Relaxed structures from a DFT study of P substituting for Ru at the coincidence interface of RuAl(110) with Si-terminated 3C-SiC(111)

They can include metastable forms and reference structures, such as a clean host or a free molecule. Learned potentials proposed many of the starting structures, and made any amorphous part.

A periodic cell (Al78C80PRu77Si80), relaxed in r2SCAN with the first 66 atoms held:
316
Lattice="-8.9482 8.4365 0 -5.9655 -12.6547 0 -0.5415 -0.1772 22.9711" pbc="T T T"
Si -8.289 -10.577 20.204
Si -5.266 -9.76 20.234
Si -10.53 -8.459 20.198
Si -4.512 -6.818 20.2
Si -12.781 -6.377 20.186
Si -9.772 -5.571 20.23
Si -6.78 -4.674 20.187
Si -14.988 -4.277 20.176
Si -3.815 -3.89 20.176
Si -11.979 -3.455 20.225
Si -9.026 -2.583 20.207
Si -6.049 -1.75 20.206
Si -3.044 -0.958 20.249
Si -11.249 -0.465 20.199
Si -8.294 0.38 20.213
Si -5.274 1.254 20.211
Si -10.504 2.497 20.154
Si -7.533 3.328 20.23
Si -9.776 5.386 20.202
Si -7.515 -7.658 20.253
C -7.003 -9.369 20.807
C -9.242 -7.257 20.842
C -3.278 -5.556 20.793
C -11.516 -5.171 20.834
C -8.513 -4.281 20.769
C -5.529 -3.414 20.829
C -2.553 -2.675 20.818
C -10.742 -2.168 20.755
C -12.961 -0.067 20.777
C -10.011 0.809 20.804
C -7.011 1.589 20.839
C -9.258 3.713 20.79
C -6.299 4.602 20.774
C -8.579 6.693 20.828
C -6.235 -6.356 20.936
C -13.73 -3.068 20.883
C -7.768 -1.312 20.882
C -4.812 -0.457 20.858
C -1.851 0.372 20.894
C -4.04 2.533 20.858
Ru -6.372 -0.106 22.499
Ru -6.388 -4.475 22.636
Ru -15.377 -4.432 22.608
Ru -3.488 -0.151 22.619
Ru -9.481 -8.559 22.699
Ru -6.478 -8.618 22.744
Ru -3.326 -4.41 22.695
Ru -9.369 -4.341 22.678
Ru -9.439 -0.077 22.74
Al -11.008 1.851 22.734
Al -10.937 -6.439 22.801
Ru -12.351 -4.352 22.76
Al -4.968 -2.362 22.795
Al -2.024 -2.256 22.817
Al -10.909 -2.214 22.808
Al -7.884 -2.237 22.832
Al -7.847 1.945 22.787
Ru -6.439 4.141 22.818
Al -7.944 6.161 22.79
Al -7.885 -10.7 22.891
Al -7.975 -6.51 22.857
Al -4.991 -6.472 22.894
Al -13.923 -2.303 22.874
Ru -12.575 -0.149 22.872
Al -4.851 2.02 22.853
Ru -9.382 3.953 22.886
Al -7.374 -4.189 1.83
Al -4.393 -4.208 1.834
Ru -5.883 -2.089 1.833
Ru -8.904 2.174 1.821
Ru -8.887 6.315 1.835
Ru -5.911 -10.551 1.904
Al -10.325 -8.416 1.909
Al -7.42 -8.412 1.863
Ru -11.863 -6.311 1.899
Ru -8.902 -6.276 1.889
Ru -5.921 -6.308 1.929
Al -13.362 -4.207 1.899
Al -10.408 -4.175 1.91
Ru -11.876 -2.061 1.884
Ru -8.871 -2.09 1.851
Ru -2.934 -2.068 1.858
Al -10.333 0.016 1.906
Al -7.379 0.025 1.864
Al -4.426 0.016 1.851
Al -1.403 -0.004 1.884
Ru -11.869 2.1 1.906
Ru -5.881 2.123 1.855
Ru -2.899 2.093 1.906
Al -4.48 -8.424 1.986
Al -10.454 4.248 1.953
Al -7.356 4.24 1.992
Al -7.38 -10.548 4.03
Ru -8.871 -8.429 3.992
Ru -5.934 -8.429 4.019
Al -10.381 -6.315 4.014
Al -7.409 -6.306 4.016
Al -4.414 -6.323 4.037
Ru -14.859 -4.226 3.989
Ru -11.886 -4.209 3.998
Ru -8.887 -4.197 3.967
Ru -5.896 -4.198 3.956
Ru -2.95 -4.21 4
Al -13.384 -2.095 4.009
Al -10.38 -2.088 3.978
Al -7.395 -2.088 3.969
Al -4.391 -2.09 3.983
Al -1.44 -2.107 3.997
Ru -11.867 0.02 4.02
Ru -8.885 0.027 3.981
Ru -5.903 0.013 3.964
Ru -2.917 0.005 3.986
Al -10.372 2.124 4.024
Al -7.422 2.124 3.983
Al -4.41 2.116 4.007
Ru -8.91 4.223 4.006
Ru -5.889 4.222 4
Al -7.414 6.324 3.997
Al -7.411 -4.202 6.048
Al -10.371 -8.43 6.078
Al -7.395 -8.43 6.113
Al -4.428 -8.416 6.118
Ru -11.9 -6.319 6.104
Ru -8.885 -6.297 6.115
Ru -5.912 -6.318 6.138
Al -13.394 -4.212 6.093
Al -10.378 -4.205 6.066
Al -4.41 -4.221 6.102
Ru -11.903 -2.083 6.084
Ru -8.909 -2.088 6.09
Ru -5.874 -2.109 6.052
Al -10.378 0.02 6.123
Al -7.414 0.002 6.085
Al -4.406 -0.001 6.081
Al -1.438 -0.004 6.112
Ru -5.929 2.106 6.083
Ru -2.91 2.094 6.11
Al -10.393 4.209 6.117
Al -7.423 4.213 6.07
Ru -8.913 6.319 6.135
Ru -5.907 -10.538 6.159
Ru -2.913 -2.114 6.157
Ru -11.875 2.125 6.157
Ru -8.898 2.101 6.166
Al -7.35 -2.11 8.014
Al -10.365 -6.333 8.149
Al -10.465 -2.086 8.103
Al -4.445 2.096 8.104
Ru -5.942 4.225 8.143
Ru -8.886 -8.456 8.175
Al -7.437 -6.361 8.243
Ru -5.956 -4.254 8.172
Ru -14.871 -4.243 8.228
Ru -11.872 -4.206 8.155
Ru -8.905 -4.158 8.226
Al -4.446 -2.142 8.25
Ru -5.916 -0.023 8.169
Al -7.4 2.103 8.247
Ru -8.888 4.236 8.239
Al -7.396 -10.57 8.255
Ru -5.905 -8.401 8.254
Al -4.428 -6.311 8.289
Ru -2.93 -4.2 8.275
Al -13.332 -2.088 8.256
Al -1.436 -2.112 8.336
Ru -8.899 -0.059 8.32
Ru -2.949 -0.056 8.253
Ru -11.882 0.057 8.265
Al -10.365 2.131 8.304
Al -7.427 6.343 8.257
Al -10.414 -8.422 10.099
Al -7.436 -8.548 10.197
Al -7.417 -4.392 10.157
Al -10.455 -4.285 10.16
Al -13.275 -4.159 10.166
Al -4.564 -4.188 10.151
Al -1.477 0.039 10.247
Al -7.258 0.106 10.247
Al -10.281 4.217 10.222
Al -7.378 4.22 10.193
Al -4.435 -8.453 10.28
Ru -11.887 -6.358 10.325
P -8.764 -2.223 10.273
Ru -6.178 -2.152 10.291
Al -4.484 -0.157 10.266
Al -10.51 0.206 10.277
Ru -5.719 2.09 10.325
Ru -3.002 2.081 10.341
Ru -5.834 -10.573 10.376
Ru -9.032 -6.323 10.381
Ru -11.706 -2.099 10.413
Ru -8.784 2.054 10.552
Ru -11.993 2.266 10.671
Ru -8.864 6.472 10.726
Ru -6.058 -6.385 10.819
Ru -2.971 -2.279 10.821
Si -10.405 2.424 12.543
Si -8.295 -10.53 12.599
Si -5.366 -9.766 12.59
Si -7.578 -7.575 12.646
Si -4.499 -6.827 12.616
Si -12.723 -6.374 12.555
Si -9.75 -5.499 12.566
Si -14.996 -4.176 12.605
Si -11.976 -3.301 12.597
Si -6.054 -1.657 12.59
Si -5.35 1.34 12.622
Si -7.607 3.264 12.622
Si -10.57 -8.484 12.661
Si -6.751 -4.607 12.655
Si -3.838 -3.776 12.654
Si -9.005 -2.489 12.727
Si -3.115 -0.768 12.691
Si -11.31 -0.546 12.654
Si -8.331 0.533 12.664
Si -9.794 5.446 12.667
C -3.276 -5.5 13.144
C -6.279 -6.338 13.203
C -11.496 -5.051 13.208
C -8.503 -4.213 13.246
C -2.574 -2.511 13.208
C -8.512 6.738 13.167
C -7.067 -9.27 13.288
C -9.308 -7.195 13.276
C -5.531 -3.364 13.31
C -13.727 -2.98 13.301
C -7.781 -1.22 13.272
C -4.836 -0.377 13.288
C -13.034 -0.074 13.277
C -1.814 0.43 13.281
C -10.073 0.764 13.333
C -4.059 2.524 13.342
C -9.314 3.772 13.306
C -6.343 4.586 13.259
C -10.709 -2.152 13.379
C -7.05 1.671 13.398
Si -6.279 -6.364 15.15
Si -3.296 -5.533 15.113
Si -11.511 -5.085 15.125
Si -8.532 6.715 15.13
Si -7.055 -9.293 15.17
Si -9.289 -7.201 15.174
Si -8.521 -4.233 15.163
Si -5.544 -3.391 15.178
Si -13.748 -2.984 15.17
Si -2.591 -2.541 15.161
Si -10.744 -2.146 15.228
Si -7.784 -1.261 15.176
Si -4.819 -0.41 15.175
Si -13.016 -0.054 15.163
Si -1.821 0.413 15.171
Si -10.039 0.792 15.194
Si -7.044 1.671 15.228
Si -4.056 2.517 15.207
Si -9.297 3.762 15.172
Si -6.313 4.6 15.154
C -5.031 -5.105 15.744
C -6.537 -10.99 15.792
C -8.772 -8.877 15.827
C -5.793 -8.049 15.79
C -11.028 -6.778 15.77
C -8.017 -5.939 15.763
C -13.256 -4.688 15.763
C -10.255 -3.85 15.81
C -7.275 -2.972 15.79
C -4.305 -2.118 15.787
C -12.497 -1.734 15.806
C -1.322 -1.301 15.758
C -9.507 -0.88 15.832
C -6.537 -0.023 15.834
C -3.549 0.816 15.818
C -11.777 1.225 15.775
C -8.797 2.074 15.809
C -5.793 2.931 15.826
C -11.04 4.191 15.751
C -8.046 5.027 15.773
Si -6.539 -10.995 17.682
Si -8.773 -8.881 17.71
Si -5.787 -8.061 17.697
Si -11.025 -6.789 17.672
Si -8.021 -5.951 17.683
Si -5.039 -5.114 17.656
Si -13.255 -4.688 17.666
Si -10.263 -3.849 17.703
Si -7.281 -2.986 17.683
Si -4.305 -2.143 17.686
Si -12.496 -1.735 17.694
Si -1.325 -1.316 17.679
Si -9.515 -0.881 17.7
Si -6.538 -0.027 17.712
Si -3.553 0.81 17.704
Si -11.767 1.215 17.67
Si -8.78 2.064 17.688
Si -5.791 2.93 17.698
Si -11.031 4.175 17.661
Si -8.04 5.011 17.676
C -8.27 -10.588 18.32
C -5.279 -9.764 18.317
C -10.51 -8.466 18.303
C -7.506 -7.626 18.336
C -4.547 -6.794 18.303
C -12.77 -6.375 18.291
C -9.763 -5.546 18.316
C -6.767 -4.691 18.285
C -15 -4.262 18.289
C -3.812 -3.843 18.277
C -12.009 -3.44 18.31
C -9.003 -2.577 18.313
C -6.033 -1.726 18.32
C -3.058 -0.893 18.335
C -11.25 -0.468 18.291
C -8.272 0.376 18.324
C -5.28 1.237 18.326
C -10.521 2.48 18.272
C -7.528 3.316 18.313
C -9.776 5.427 18.288

A periodic cell (Al78C80PRu77Si80), relaxed in r2SCAN with the first 66 atoms held:
316
Lattice="-8.9482 8.4365 0 -5.9655 -12.6547 0 -0.5415 -0.1772 22.9711" pbc="T T T"
Si -8.289 -10.577 20.204
Si -5.266 -9.76 20.234
Si -10.53 -8.459 20.198
Si -4.512 -6.818 20.2
Si -12.781 -6.377 20.186
Si -9.772 -5.571 20.23
Si -6.78 -4.674 20.187
Si -14.988 -4.277 20.176
Si -3.815 -3.89 20.176
Si -11.979 -3.455 20.225
Si -9.026 -2.583 20.207
Si -6.049 -1.75 20.206
Si -3.044 -0.958 20.249
Si -11.249 -0.465 20.199
Si -8.294 0.38 20.213
Si -5.274 1.254 20.211
Si -10.504 2.497 20.154
Si -7.533 3.328 20.23
Si -9.776 5.386 20.202
Si -7.515 -7.658 20.253
C -7.003 -9.369 20.807
C -9.242 -7.257 20.842
C -3.278 -5.556 20.793
C -11.516 -5.171 20.834
C -8.513 -4.281 20.769
C -5.529 -3.414 20.829
C -2.553 -2.675 20.818
C -10.742 -2.168 20.755
C -12.961 -0.067 20.777
C -10.011 0.809 20.804
C -7.011 1.589 20.839
C -9.258 3.713 20.79
C -6.299 4.602 20.774
C -8.579 6.693 20.828
C -6.235 -6.356 20.936
C -13.73 -3.068 20.883
C -7.768 -1.312 20.882
C -4.812 -0.457 20.858
C -1.851 0.372 20.894
C -4.04 2.533 20.858
Ru -6.372 -0.106 22.499
Ru -6.388 -4.475 22.636
Ru -15.377 -4.432 22.608
Ru -3.488 -0.151 22.619
Ru -9.481 -8.559 22.699
Ru -6.478 -8.618 22.744
Ru -3.326 -4.41 22.695
Ru -9.369 -4.341 22.678
Ru -9.439 -0.077 22.74
Al -11.008 1.851 22.734
Al -10.937 -6.439 22.801
Ru -12.351 -4.352 22.76
Al -4.968 -2.362 22.795
Al -2.024 -2.256 22.817
Al -10.909 -2.214 22.808
Al -7.884 -2.237 22.832
Al -7.847 1.945 22.787
Ru -6.439 4.141 22.818
Al -7.944 6.161 22.79
Al -7.885 -10.7 22.891
Al -7.975 -6.51 22.857
Al -4.991 -6.472 22.894
Al -13.923 -2.303 22.874
Ru -12.575 -0.149 22.872
Al -4.851 2.02 22.853
Ru -9.382 3.953 22.886
Al -7.362 -4.177 1.831
Al -4.386 -4.197 1.837
Ru -5.875 -2.078 1.833
Al -7.366 0.038 1.85
Al -4.417 0.029 1.847
Ru -5.876 2.141 1.848
Ru -8.899 2.198 1.814
Ru -8.882 6.335 1.837
Ru -5.9 -10.535 1.907
Al -10.313 -8.399 1.906
Al -7.409 -8.401 1.865
Ru -11.855 -6.29 1.897
Ru -8.892 -6.261 1.889
Ru -5.914 -6.295 1.932
Al -13.356 -4.191 1.901
Al -10.398 -4.16 1.908
Ru -8.861 -2.075 1.852
Ru -2.929 -2.053 1.863
Ru -11.869 -2.046 1.882
Al -10.329 0.032 1.902
Al -1.391 0.012 1.889
Ru -11.863 2.115 1.904
Ru -2.89 2.107 1.901
Al -4.475 -8.408 1.989
Al -10.45 4.269 1.957
Al -7.349 4.265 1.988
Al -7.359 -10.525 4.022
Ru -8.851 -8.406 3.995
Ru -5.919 -8.406 4.035
Al -10.361 -6.285 4.009
Al -7.39 -6.283 4.021
Al -4.399 -6.296 4.048
Ru -14.837 -4.189 4
Ru -11.869 -4.176 3.997
Ru -8.866 -4.17 3.964
Ru -5.877 -4.178 3.963
Ru -2.937 -4.174 4.008
Al -13.354 -2.063 4.026
Al -10.359 -2.056 3.963
Al -7.371 -2.065 3.974
Al -4.394 -2.064 4
Al -1.419 -2.071 4.012
Ru -5.89 0.039 3.951
Ru -2.904 0.03 3.983
Ru -11.853 0.056 4.015
Ru -8.859 0.06 3.96
Al -4.402 2.144 3.985
Al -10.358 2.161 4.009
Al -7.408 2.163 3.96
Ru -8.896 4.27 4.006
Ru -5.872 4.26 3.99
Al -7.402 6.362 3.999
Al -7.381 -4.176 6.042
Al -10.364 -8.388 6.072
Al -7.357 -8.405 6.148
Al -4.41 -8.38 6.129
Ru -11.874 -6.264 6.096
Ru -8.859 -6.29 6.107
Al -13.351 -4.153 6.108
Al -10.363 -4.17 6.056
Al -4.393 -4.181 6.118
Ru -8.885 -2.052 6.071
Ru -5.881 -2.073 6.09
Ru -11.812 -2.028 6.085
Al -4.392 0.039 6.064
Al -1.42 0.042 6.115
Al -10.329 0.083 6.073
Al -7.38 0.051 6.064
Ru -2.904 2.141 6.076
Ru -8.868 2.193 6.131
Ru -5.922 2.158 6.054
Al -10.376 4.289 6.125
Al -7.386 4.288 6.06
Ru -5.882 -10.508 6.185
Ru -5.896 -6.313 6.168
Ru -2.901 -2.062 6.154
Ru -11.836 2.176 6.154
Ru -8.876 6.393 6.165
Al -4.45 2.159 8.048
Al -10.361 -6.275 8.136
Ru -8.884 -4.167 8.123
Al -13.215 -2.033 8.118
Al -7.414 -2.047 8.105
Ru -5.855 0.03 8.142
Al -7.429 -10.507 8.179
Ru -8.874 -8.423 8.186
Ru -5.941 -4.207 8.176
Ru -11.847 -4.133 8.193
Al -4.391 -2.099 8.223
Al -10.346 -2.006 8.227
Ru -11.816 0.139 8.21
Ru -8.855 0.101 8.187
Al -7.336 2.166 8.235
Ru -8.833 4.304 8.228
Ru -5.917 4.294 8.153
Al -7.394 -6.319 8.268
Al -4.414 -6.243 8.255
Ru -14.852 -4.169 8.292
Ru -2.893 -4.16 8.299
Al -1.413 -2.055 8.324
Ru -2.914 0.037 8.264
Al -10.312 2.218 8.31
Al -7.378 6.423 8.279
Ru -5.831 -8.439 8.468
Al -10.423 -8.326 10.121
Al -4.593 -4.125 10.149
Al -7.582 -8.387 10.219
Al -7.507 -4.18 10.171
Al -13.232 -4.103 10.2
Al -10.303 -4.014 10.188
Ru -6.016 -2.073 10.24
Al -10.315 0.126 10.217
Al -7.268 0.102 10.173
Al -10.17 4.293 10.221
Al -7.312 4.302 10.208
Al -4.119 -8.07 10.289
Ru -9.058 -6.219 10.336
Ru -8.818 -2.008 10.308
Al -4.451 -0.153 10.278
Al -1.551 0.026 10.302
Ru -5.662 2.118 10.336
Ru -3.046 2.118 10.309
P -5.415 -10.133 10.373
Ru -11.814 -6.246 10.357
Ru -11.885 -1.957 10.42
Ru -8.718 2.132 10.533
Ru -6.077 -6.299 10.847
Ru -11.943 2.501 10.778
Ru -8.828 6.654 10.825
Ru -2.905 -2.313 10.866
Si -8.352 -10.561 12.591
Si -7.612 -7.592 12.649
Si -4.538 -6.825 12.64
Si -12.735 -6.408 12.562
Si -9.76 -5.525 12.561
Si -3.861 -3.817 12.648
Si -12.008 -3.311 12.599
Si -9.05 -2.549 12.622
Si -6.087 -1.678 12.568
Si -11.324 -0.6 12.62
Si -8.338 0.461 12.65
Si -5.37 1.311 12.635
Si -10.384 2.403 12.558
Si -7.626 3.233 12.615
Si -5.387 -9.764 12.681
Si -10.59 -8.53 12.67
Si -6.804 -4.64 12.677
Si -15.031 -4.293 12.673
Si -3.145 -0.81 12.711
Si -9.819 5.418 12.681
C -6.312 -6.366 13.218
C -3.293 -5.532 13.159
C -11.523 -5.072 13.192
C -2.599 -2.549 13.223
C -8.522 6.669 13.22
C -7.091 -9.306 13.266
C -9.335 -7.231 13.286
C -8.539 -4.252 13.283
C -5.563 -3.391 13.286
C -13.792 -3.012 13.26
C -7.804 -1.266 13.276
C -4.859 -0.408 13.292
C -13.054 -0.088 13.27
C -1.842 0.4 13.282
C -10.087 0.726 13.3
C -9.322 3.75 13.318
C -6.36 4.554 13.26
C -10.749 -2.185 13.393
C -7.073 1.634 13.388
C -4.08 2.487 13.364
Si -3.304 -5.551 15.113
Si -11.524 -5.103 15.12
Si -7.072 -9.316 15.172
Si -9.305 -7.222 15.176
Si -6.302 -6.378 15.162
Si -8.543 -4.257 15.166
Si -5.566 -3.407 15.165
Si -13.774 -3.004 15.16
Si -2.606 -2.565 15.167
Si -10.768 -2.169 15.222
Si -7.804 -1.291 15.168
Si -4.839 -0.434 15.179
Si -13.03 -0.068 15.169
Si -1.842 0.392 15.18
Si -10.051 0.762 15.174
Si -7.06 1.642 15.222
Si -4.072 2.491 15.219
Si -9.307 3.742 15.182
Si -6.327 4.576 15.155
Si -8.543 6.681 15.158
C -5.043 -5.12 15.738
C -6.556 -11.01 15.791
C -8.784 -8.899 15.826
C -5.81 -8.067 15.789
C -11.044 -6.796 15.768
C -8.035 -5.961 15.778
C -13.271 -4.702 15.756
C -10.276 -3.87 15.815
C -7.291 -2.995 15.792
C -4.321 -2.14 15.786
C -12.524 -1.754 15.801
C -1.336 -1.321 15.764
C -9.526 -0.903 15.827
C -6.555 -0.047 15.836
C -3.565 0.791 15.826
C -11.786 1.205 15.768
C -8.811 2.048 15.802
C -5.81 2.908 15.826
C -11.049 4.171 15.757
C -8.055 5 15.791
Si -6.549 -11.006 17.685
Si -8.78 -8.893 17.712
Si -5.797 -8.072 17.698
Si -11.034 -6.798 17.672
Si -8.031 -5.963 17.687
Si -5.047 -5.123 17.654
Si -13.262 -4.695 17.665
Si -10.273 -3.861 17.703
Si -7.29 -2.998 17.681
Si -4.315 -2.156 17.686
Si -12.51 -1.746 17.692
Si -1.334 -1.328 17.683
Si -9.525 -0.894 17.695
Si -6.548 -0.041 17.711
Si -3.563 0.795 17.709
Si -11.772 1.202 17.667
Si -8.789 2.048 17.685
Si -5.801 2.916 17.698
Si -11.038 4.163 17.664
Si -8.046 4.996 17.686
C -8.279 -10.599 18.321
C -5.289 -9.774 18.317
C -10.518 -8.477 18.3
C -7.514 -7.637 18.339
C -4.553 -6.804 18.299
C -12.777 -6.382 18.291
C -9.772 -5.556 18.318
C -6.774 -4.701 18.286
C -15.007 -4.271 18.288
C -3.818 -3.853 18.277
C -12.018 -3.448 18.311
C -9.011 -2.588 18.312
C -6.041 -1.737 18.321
C -3.066 -0.905 18.337
C -11.259 -0.479 18.288
C -8.281 0.363 18.323
C -5.288 1.225 18.327
C -10.528 2.469 18.271
C -7.536 3.302 18.316
C -9.782 5.416 18.291
